Relaxed structures: P63/mmc TaS2(0001) on Pbam Ru5Si3(100)

12 cells of TaS2(0001) on 3 of Ru5Si3(100), with [1-210] along [010]; the film is strained by +4.7% and −1.9% in the plane and −0.9% along its normal. The learned potential PET-MAD placed the film on the substrate, for up to three pairs of terminations. DFT then relaxed up to 6 Å on each side of the interface, with the rest of the substrate held and the rest of the film rigid, and the same atoms of each slab alone.

The interface (75 Ru, 48 S, 45 Si and 24 Ta atoms), relaxed in r2SCAN+rVV10:
192
Lattice="0 9.7748 0 -12.0485 0 0 0 0 35.84" pbc="T T F"
Si -12.047 9.691 6.541
Si -8.031 9.691 6.541
Si -4.015 9.691 6.541
Ru -8.031 4.782 6.614
Ru -4.015 4.782 6.614
Ru 0.001 4.782 6.614
Ru -8.033 2.204 7.149
Ru -4.016 2.204 7.149
Ru 0 2.204 7.149
Si -10.037 6.174 7.168
Si -6.021 6.174 7.168
Si -2.005 6.174 7.168
Ru -10.04 8.826 7.284
Ru -6.024 8.826 7.284
Ru -2.008 8.826 7.284
Ru -10.038 3.705 7.96
Ru -6.022 3.705 7.96
Ru -2.006 3.705 7.96
Ru -12.045 7.21 8.056
Ru -8.029 7.21 8.056
Ru -4.013 7.21 8.056
Si -10.039 1.313 8.301
Si -6.023 1.313 8.301
Si -2.006 1.313 8.301
Si -12.046 4.933 8.946
Si -8.03 4.933 8.946
Si -4.014 4.933 8.946
Ru -8.033 0.001 9.034
Ru -4.016 0.001 9.034
Ru 0 0.001 9.034
Ru -12.047 2.692 9.721
Ru -8.031 2.692 9.721
Ru -4.015 2.692 9.721
Ru -10.039 5.912 9.726
Ru -6.022 5.912 9.726
Ru -2.006 5.912 9.726
Si -10.039 8.441 9.673
Si -6.023 8.441 9.673
Si -2.007 8.441 9.673
Ru -10.04 1.119 10.693
Ru -6.024 1.119 10.693
Ru -2.007 1.119 10.693
Ru -12.047 7.547 10.695
Ru -8.031 7.547 10.695
Ru -4.015 7.547 10.695
Si -10.039 3.577 10.829
Si -6.023 3.577 10.829
Si -2.007 3.577 10.829
Si -8.032 0 11.516
Si -4.016 0 11.516
Si 0 0 11.516
Ru -8.032 4.887 11.516
Ru -4.016 4.887 11.516
Ru 0 4.887 11.516
Si -10.04 6.221 12.195
Si -6.024 6.221 12.195
Si -2.008 6.221 12.195
Ru -8.032 2.219 12.34
Ru -4.016 2.219 12.34
Ru 0 2.219 12.34
Ru -10.04 8.706 12.382
Ru -6.024 8.706 12.382
Ru -2.008 8.706 12.382
Ru -10.04 3.818 13.265
Ru -6.024 3.818 13.265
Ru -2.008 3.818 13.265
Ru -8.032 7.107 13.307
Ru -4.016 7.107 13.307
Ru 0 7.107 13.307
Si -10.041 1.321 13.45
Si -6.026 1.334 13.46
Si -2.006 1.329 13.451
Ru -4.018 0 14.101
Si -8.028 4.857 14.099
Si -4.01 4.865 14.057
Si -0.011 4.864 14.104
Ru -12.033 9.743 14.181
Ru -8.051 9.74 14.186
Si -10.043 8.44 14.821
Si -6.028 8.436 14.767
Si -2.008 8.448 14.784
Ru -4.018 2.623 14.925
Ru -10.037 5.991 14.884
Ru -6.031 5.998 14.908
Ru -2.001 6.032 14.921
Ru -7.997 2.634 14.964
Ru -0.047 2.629 14.954
Ru -5.976 0.975 15.924
Ru -2.051 0.968 15.909
Ru -10.055 1.066 15.948
Si -10.052 3.543 15.865
Ru -4.038 7.607 15.94
Si -6.003 3.533 16.014
Si -2.021 3.535 16.035
Ru -12.015 7.548 16.023
Ru -8.043 7.553 16.051
Ru -3.981 4.886 16.508
Ru -8.029 4.832 16.62
Ru -0.029 4.852 16.605
Si -0.022 0.026 16.827
Si -8.02 0.059 16.769
Si -4.021 9.705 17.03
Si -6.112 6.294 17.233
Si -9.987 6.409 17.168
Si -1.952 6.208 17.284
Ru -3.99 2.384 17.585
Ru -7.884 2.317 17.704
Ru -0.162 2.309 17.673
Ru -10.027 8.747 17.73
Ru -1.95 8.608 17.825
Ru -6.115 8.667 17.881
Ru -10.058 4.188 18.238
Si -2.158 1.131 18.293
Si -5.847 1.214 18.31
Si -10.06 1.696 18.254
Ru -4.05 6.68 18.332
Ru -5.869 4.251 18.36
Ru -2.165 4.174 18.506
Ru -11.833 6.69 18.588
Ru -8.18 6.702 18.723
S -10.031 0.339 20.123
S -0.97 2.066 20.128
S -4.127 3.646 20.078
S -7.024 8.502 20.147
S -7.185 1.962 20.181
S -1.205 8.477 20.164
S -7.117 5.147 20.268
S -1.033 5.358 20.281
S -10.105 6.838 20.253
S -4.097 0.313 20.355
S -10.075 3.659 20.437
S -4.039 6.894 20.508
Ta -8.11 0.307 21.732
Ta -2.105 3.65 21.708
Ta -11.159 8.503 21.712
Ta -2.066 0.432 21.771
Ta -11.11 1.951 21.819
Ta -5.099 1.994 21.78
Ta -5.135 5.212 21.846
Ta -8.099 6.883 21.758
Ta -8.078 3.603 21.89
Ta -11.159 5.275 21.888
Ta -2.051 6.88 21.908
Ta -5.141 8.511 21.913
S -10.087 0.309 23.256
S -7.061 1.919 23.296
S -1.054 2.047 23.256
S -4.037 3.595 23.269
S -10.084 6.931 23.306
S -7.137 8.494 23.322
S -1.037 8.579 23.297
S -4.042 0.407 23.351
S -10.104 3.593 23.377
S -1.09 5.196 23.37
S -7.108 5.272 23.363
S -4.091 6.866 23.415
S -12.03 0.359 26.283
S -6.006 0.359 26.283
S -9.018 1.988 26.283
S -2.994 1.988 26.283
S -12.03 3.617 26.283
S -6.006 3.617 26.283
S -9.018 5.246 26.283
S -2.994 5.246 26.283
S -12.03 6.875 26.283
S -6.006 6.875 26.283
S -9.018 8.505 26.283
S -2.994 8.505 26.283
Ta -7.993 0.36 27.812
Ta -1.969 0.36 27.812
Ta -11.005 1.989 27.812
Ta -4.981 1.989 27.812
Ta -7.993 3.618 27.812
Ta -1.969 3.618 27.812
Ta -11.005 5.248 27.812
Ta -4.981 5.248 27.812
Ta -7.993 6.877 27.812
Ta -1.969 6.877 27.812
Ta -11.005 8.506 27.812
Ta -4.981 8.506 27.812
S -12.033 0.358 29.356
S -6.008 0.358 29.356
S -9.02 1.987 29.356
S -2.996 1.987 29.356
S -12.033 3.616 29.356
S -6.008 3.616 29.356
S -9.02 5.245 29.356
S -2.996 5.245 29.356
S -12.033 6.874 29.356
S -6.008 6.874 29.356
S -9.02 8.503 29.356
S -2.996 8.503 29.356

The strained slab of P63/mmc TaS2(0001) alone (48 S and 24 Ta atoms), relaxed in r2SCAN+rVV10:
72
Lattice="0 9.7748 0 -12.0485 0 0 0 0 22.4" pbc="T T F"
S -10.115 0.325 6.632
S -4.091 0.324 6.631
S -7.103 1.954 6.631
S -1.079 1.954 6.631
S -10.115 3.583 6.632
S -4.091 3.583 6.632
S -7.103 5.212 6.632
S -1.079 5.212 6.631
S -10.115 6.841 6.631
S -4.091 6.841 6.631
S -7.103 8.47 6.631
S -1.079 8.47 6.632
Ta -8.134 0.325 8.174
Ta -2.11 0.325 8.175
Ta -11.146 1.954 8.175
Ta -5.122 1.954 8.174
Ta -8.134 3.583 8.174
Ta -2.11 3.583 8.174
Ta -11.146 5.212 8.174
Ta -5.122 5.212 8.174
Ta -8.134 6.841 8.174
Ta -2.11 6.841 8.175
Ta -11.146 8.47 8.175
Ta -5.122 8.47 8.175
S -10.112 0.325 9.708
S -4.088 0.325 9.709
S -7.1 1.954 9.709
S -1.076 1.954 9.709
S -10.113 3.584 9.708
S -4.088 3.584 9.708
S -7.1 5.213 9.708
S -1.076 5.213 9.709
S -10.112 6.842 9.708
S -4.088 6.842 9.709
S -7.1 8.471 9.708
S -1.076 8.471 9.708
S -12.022 0.354 12.667
S -5.998 0.354 12.667
S -9.01 1.983 12.667
S -2.986 1.983 12.667
S -12.022 3.612 12.667
S -5.998 3.612 12.667
S -9.01 5.242 12.667
S -2.986 5.242 12.667
S -12.022 6.871 12.667
S -5.998 6.871 12.667
S -9.01 8.5 12.667
S -2.986 8.5 12.667
Ta -7.985 0.355 14.196
Ta -1.96 0.355 14.196
Ta -10.997 1.984 14.196
Ta -4.973 1.984 14.196
Ta -7.985 3.614 14.196
Ta -1.96 3.614 14.196
Ta -10.997 5.243 14.196
Ta -4.973 5.243 14.196
Ta -7.985 6.872 14.196
Ta -1.96 6.872 14.196
Ta -10.997 8.501 14.196
Ta -4.973 8.501 14.196
S -12.024 0.353 15.74
S -6 0.353 15.74
S -9.012 1.982 15.74
S -2.988 1.982 15.74
S -12.024 3.611 15.74
S -6 3.611 15.74
S -9.012 5.24 15.74
S -2.988 5.24 15.74
S -12.024 6.869 15.74
S -6 6.869 15.74
S -9.012 8.498 15.74
S -2.988 8.498 15.74

The interface (75 Ru, 48 S, 45 Si and 24 Ta atoms), relaxed in r2SCAN+rVV10:
192
Lattice="0 9.7748 0 -12.0485 0 0 0 0 36" pbc="T T F"
Ru -12.04 7.106 6.569
Ru -8.024 7.106 6.569
Ru -4.008 7.106 6.569
Ru -10.042 3.989 6.665
Ru -6.026 3.989 6.665
Ru -2.009 3.989 6.665
Si -10.037 1.579 6.924
Si -6.021 1.579 6.924
Si -2.005 1.579 6.924
Si -10.033 8.34 7.393
Si -6.017 8.34 7.393
Si -2.001 8.34 7.393
Ru -12.045 0.015 7.479
Ru -8.029 0.015 7.479
Ru -4.013 0.015 7.479
Si -8.034 4.946 7.472
Si -4.018 4.946 7.472
Si -0.002 4.946 7.472
Ru -8.032 2.596 8.094
Ru -4.016 2.596 8.094
Ru 0.001 2.596 8.094
Ru -10.041 6.138 8.334
Ru -6.025 6.138 8.334
Ru -2.009 6.138 8.334
Ru -8.034 7.62 9.083
Ru -4.017 7.62 9.083
Ru -0.001 7.62 9.083
Ru -10.04 1.103 9.225
Ru -6.024 1.103 9.225
Ru -2.008 1.103 9.225
Si -10.039 3.579 9.179
Si -6.022 3.579 9.179
Si -2.006 3.579 9.179
Ru -8.032 4.874 9.92
Ru -4.016 4.874 9.92
Ru 0 4.874 9.92
Si -8.033 9.765 9.982
Si -4.016 9.765 9.982
Si 0 9.765 9.982
Ru -8.032 2.233 10.743
Ru -4.016 2.233 10.743
Ru 0 2.233 10.743
Si -10.04 6.177 10.728
Si -6.023 6.177 10.728
Si -2.007 6.177 10.728
Ru -10.041 8.659 10.826
Ru -6.025 8.659 10.826
Ru -2.009 8.659 10.826
Ru -10.04 3.818 11.668
Ru -6.024 3.818 11.668
Ru -2.008 3.818 11.668
Ru -8.032 7.107 11.71
Ru -4.016 7.107 11.71
Ru 0 7.107 11.71
Si -10.04 1.334 11.854
Si -6.024 1.334 11.854
Si -2.008 1.334 11.854
Ru -8.032 0 12.534
Ru -4.016 0 12.534
Ru 0 0 12.534
Si -8.032 4.887 12.534
Si -4.016 4.887 12.534
Si 0 4.887 12.534
Si -10.04 8.441 13.214
Si -6.024 8.441 13.214
Si -2.008 8.441 13.214
Ru -8.032 2.668 13.359
Ru -4.016 2.668 13.359
Ru 0 2.668 13.359
Ru -2.022 5.948 13.403
Ru -10.029 5.953 13.371
Ru -6.023 5.954 13.355
Ru -10.006 1.092 14.215
Ru -6.029 1.049 14.287
Ru -2.029 1.146 14.271
Ru -0.014 7.522 14.328
Si -2.011 3.61 14.427
Ru -8.021 7.554 14.353
Ru -4.009 7.571 14.36
Si -6.036 3.52 14.539
Si -10.04 3.509 14.563
Si -12.028 0.057 15.012
Ru -12.025 4.888 15.141
Ru -8.057 4.887 15.143
Ru -4.039 4.9 15.13
Si -8.005 0.029 15.181
Si -4.049 0.036 15.181
Si -6.052 6.225 15.697
Si -10.056 6.278 15.734
Si -1.973 6.207 15.816
Ru -10.087 8.713 15.814
Ru -1.937 8.776 15.847
Ru -11.971 2.173 15.942
Ru -8.073 2.241 16.032
Ru -4.048 2.258 16.041
Ru -6.027 8.616 16.036
Ru -2.001 3.821 16.855
Ru -6.058 3.856 16.925
Si -1.953 1.376 17.042
Ru -10.037 3.915 16.978
Ru -12.037 7.113 16.991
Ru -8.175 7.182 16.967
Ru -3.845 7.187 16.964
Si -6.044 1.494 17.35
Si -10.102 1.635 17.529
Si -4.019 4.873 17.64
Ru -8.162 0.054 17.661
Ru -3.96 0.059 17.664
Si -12.042 4.878 17.723
Si -8.018 4.951 17.716
Ru -12 9.691 17.855
Si -10.05 8.254 18.094
Si -1.969 8.268 18.102
Ru -5.959 6.451 18.179
Si -6.088 8.805 18.365
Ru -0.194 2.592 18.452
Ru -8.048 2.697 18.688
Ru -1.987 5.946 18.68
Ru -4.054 2.749 18.797
Ru -10.027 6.033 18.897
S -2.97 1.107 20.276
S -5.979 2.754 20.286
S -2.936 4.375 20.33
S -12.016 6.016 20.337
S -11.946 9.359 20.301
S -8.811 1.096 20.381
S -8.861 4.321 20.364
S -5.929 6.033 20.428
S -8.957 7.638 20.406
S -2.82 7.614 20.413
S -5.944 9.242 20.547
S -11.748 2.824 20.563
Ta -0.97 1.192 21.877
Ta -3.941 2.727 21.897
Ta -6.901 4.372 21.944
Ta -9.961 6.031 21.934
Ta -3.921 5.969 21.944
Ta -0.859 7.664 21.921
Ta -9.992 9.269 21.924
Ta -6.912 1.165 21.987
Ta -9.852 2.735 22.013
Ta -0.969 4.382 21.956
Ta -6.996 7.603 22.023
Ta -3.918 9.296 21.965
S -2.9 1.146 23.439
S -11.94 6.01 23.443
S -2.871 7.641 23.434
S -11.962 9.332 23.404
S -8.907 1.067 23.493
S -11.928 2.765 23.483
S -5.873 2.764 23.473
S -2.936 4.349 23.461
S -8.906 4.427 23.472
S -5.89 5.999 23.485
S -8.994 7.649 23.488
S -5.893 9.254 23.493
S -10.855 1.125 26.425
S -4.83 1.125 26.425
S -7.842 2.754 26.425
S -1.818 2.754 26.425
S -10.855 4.383 26.425
S -4.83 4.383 26.425
S -7.842 6.012 26.425
S -1.818 6.012 26.425
S -10.855 7.641 26.425
S -4.83 7.641 26.425
S -7.842 9.27 26.425
S -1.818 9.27 26.425
Ta -6.817 1.126 27.954
Ta -0.793 1.126 27.954
Ta -9.829 2.755 27.954
Ta -3.805 2.755 27.954
Ta -6.817 4.384 27.954
Ta -0.793 4.384 27.954
Ta -9.829 6.013 27.954
Ta -3.805 6.013 27.954
Ta -6.817 7.643 27.954
Ta -0.793 7.643 27.954
Ta -9.829 9.272 27.954
Ta -3.805 9.272 27.954
S -10.857 1.124 29.498
S -4.832 1.124 29.498
S -7.845 2.753 29.498
S -1.82 2.753 29.498
S -10.857 4.382 29.498
S -4.832 4.382 29.498
S -7.845 6.011 29.498
S -1.82 6.011 29.498
S -10.857 7.64 29.498
S -4.832 7.64 29.498
S -7.845 9.269 29.498
S -1.82 9.269 29.498

The interface (75 Ru, 48 S, 45 Si and 24 Ta atoms), relaxed in r2SCAN+rVV10:
192
Lattice="0 9.7748 0 -12.0485 0 0 0 0 36" pbc="T T F"
Ru -8.035 2.037 6.535
Ru -4.019 2.037 6.535
Ru -0.003 2.037 6.535
Si -10.04 6.086 6.672
Si -6.024 6.086 6.672
Si -2.008 6.086 6.672
Ru -10.039 8.728 6.729
Ru -6.023 8.728 6.729
Ru -2.007 8.728 6.729
Ru -10.036 3.737 7.417
Ru -6.019 3.737 7.417
Ru -2.003 3.737 7.417
Ru -12.046 7.212 7.437
Ru -8.03 7.212 7.437
Ru -4.014 7.212 7.437
Si -10.043 1.223 7.531
Si -6.027 1.223 7.531
Si -2.011 1.223 7.531
Si -12.045 4.924 8.184
Si -8.028 4.924 8.184
Si -4.012 4.924 8.184
Ru -8.033 0.005 8.351
Ru -4.017 0.005 8.351
Ru -0.001 0.005 8.351
Ru -12.045 2.69 9.022
Ru -8.029 2.69 9.022
Ru -4.013 2.69 9.022
Si -10.04 8.495 9.048
Si -6.024 8.495 9.048
Si -2.008 8.495 9.048
Ru -10.038 5.947 9.119
Ru -6.022 5.947 9.119
Ru -2.006 5.947 9.119
Ru -10.039 1.133 9.984
Ru -6.023 1.133 9.984
Ru -2.007 1.133 9.984
Ru -8.032 7.548 10.029
Ru -4.016 7.548 10.029
Ru 0.001 7.548 10.029
Si -10.038 3.597 10.116
Si -6.022 3.597 10.116
Si -2.006 3.597 10.116
Ru -12.047 4.879 10.839
Ru -8.031 4.879 10.839
Ru -4.015 4.879 10.839
Si -8.032 0.003 10.868
Si -4.016 0.003 10.868
Si 0 0.003 10.868
Si -10.04 6.221 11.511
Si -6.024 6.221 11.511
Si -2.008 6.221 11.511
Ru -8.032 2.219 11.655
Ru -4.016 2.219 11.655
Ru 0 2.219 11.655
Ru -10.04 8.706 11.697
Ru -6.024 8.706 11.697
Ru -2.008 8.706 11.697
Ru -10.04 3.818 12.58
Ru -6.024 3.818 12.58
Ru -2.008 3.818 12.58
Ru -8.032 7.107 12.622
Ru -4.016 7.107 12.622
Ru 0 7.107 12.622
Si -10.04 1.334 12.767
Si -6.024 1.334 12.767
Si -2.008 1.334 12.767
Si -12.047 4.865 13.405
Si -8.008 4.894 13.432
Si -4.04 4.887 13.426
Ru -0.001 9.72 13.426
Ru -8.018 0.005 13.461
Ru -4.032 0.003 13.461
Si -10.039 8.441 14.136
Si -2.006 8.43 14.12
Ru -0.004 2.595 14.243
Si -6.017 8.463 14.163
Ru -8.006 2.674 14.274
Ru -4.037 2.672 14.28
Ru -10.023 5.974 14.276
Ru -6.015 6.04 14.26
Ru -2.028 5.963 14.27
Ru -10.012 1.036 15.206
Ru -2.048 1.034 15.214
Ru -6.015 1.056 15.237
Si -10.023 3.596 15.153
Si -2.027 3.576 15.202
Ru -0.008 7.477 15.34
Ru -8.053 7.597 15.283
Ru -3.968 7.597 15.297
Si -6.022 3.532 15.425
Si -0.008 0.006 15.795
Ru -0.004 4.783 15.846
Ru -7.915 4.948 15.997
Ru -4.118 4.942 16
Si -8.034 0.033 16.127
Si -4.002 0.027 16.172
Si -10.026 6.27 16.668
Si -6.017 6.336 16.678
Si -2.001 6.275 16.661
Ru -0.012 2.133 16.933
Ru -8.032 2.336 16.888
Ru -4.025 2.327 16.908
Ru -10.083 8.677 17.03
Ru -6.013 8.719 16.955
Ru -1.954 8.689 17.07
Ru -10.027 3.912 17.483
Ru -2.018 3.936 17.535
Si -9.98 1.329 17.718
Si -6.025 1.354 17.749
Si -2.091 1.329 17.756
Ru -8.047 7.217 17.947
Ru -6.031 3.974 18
Ru -12.038 6.4 18
Ru -3.988 7.226 17.959
Ru -12.032 9.439 18.257
Si -8.148 4.897 18.419
Si -3.931 4.9 18.419
Si -12.036 4.032 18.522
Ru -8.038 0.101 18.618
Ru -4.055 0.102 18.737
S -3.058 8.064 20.223
S -8.88 8.047 20.266
S -6.063 9.771 20.301
S -8.986 1.591 20.401
S -3.013 1.634 20.369
S -6.011 3.329 20.368
S -12.014 6.507 20.375
S -6.048 6.513 20.449
S -11.991 0.02 20.467
S -3.059 4.831 20.509
S -8.991 4.856 20.526
S -12.008 3.272 20.579
Ta -7.004 1.63 21.917
Ta -10.044 6.522 21.943
Ta -1.084 8.134 21.888
Ta -9.976 9.725 21.907
Ta -4.008 9.756 21.898
Ta -1.076 1.588 21.989
Ta -9.986 3.214 22.04
Ta -4.044 3.187 21.989
Ta -7.022 4.892 22.04
Ta -1.019 4.913 22.025
Ta -4.069 6.543 21.974
Ta -6.972 8.15 21.972
S -5.955 0.016 23.438
S -8.982 8.121 23.438
S -2.998 8.155 23.437
S -12.003 9.727 23.425
S -8.978 1.562 23.488
S -3.014 1.566 23.501
S -12.042 3.232 23.511
S -5.995 3.223 23.487
S -9.037 4.898 23.523
S -3.03 4.878 23.489
S -5.996 6.529 23.542
S -12.031 6.555 23.453
S -10.951 1.614 26.433
S -4.927 1.614 26.433
S -7.939 3.243 26.433
S -1.915 3.243 26.433
S -10.951 4.872 26.433
S -4.927 4.872 26.433
S -7.939 6.501 26.433
S -1.915 6.501 26.433
S -10.951 8.131 26.433
S -4.927 8.131 26.433
S -7.939 9.76 26.433
S -1.915 9.76 26.433
Ta -6.913 1.615 27.962
Ta -0.889 1.615 27.962
Ta -9.925 3.244 27.962
Ta -3.901 3.244 27.962
Ta -6.913 4.874 27.962
Ta -0.889 4.874 27.962
Ta -9.925 6.503 27.962
Ta -3.901 6.503 27.962
Ta -6.913 8.132 27.962
Ta -0.889 8.132 27.962
Ta -9.925 9.761 27.962
Ta -3.901 9.761 27.962
S -10.953 1.613 29.506
S -4.929 1.613 29.506
S -7.941 3.242 29.506
S -1.917 3.242 29.506
S -10.953 4.871 29.506
S -4.929 4.871 29.506
S -7.941 6.5 29.506
S -1.917 6.5 29.506
S -10.953 8.129 29.506
S -4.929 8.129 29.506
S -7.941 9.758 29.506
S -1.917 9.758 29.506
